Relaxed surfaces of Ru5Pd2 (R-3m)

Miller indices refer to the conventional cell with roughly a = 2.7 Å, c = 46.0 Å. A slab's termination, or an adsorbate's site, needn't be the most stable one. Unless it was free, the lattice is the bulk crystal's, which may come from another functional.

A (0001) slab (2 Pd and 5 Ru atoms), relaxed in r2SCAN:
7
Lattice="2.7165 0 0 -1.3583 2.3526 0 0 0 27.3166" pbc="T T F"
Pd 0 0 7.213
Ru 0 1.568 9.455
Ru 0 0 11.486
Ru 0 1.568 13.658
Ru 1.358 0.784 15.831
Ru 0 1.568 17.862
Pd 1.358 0.784 20.103
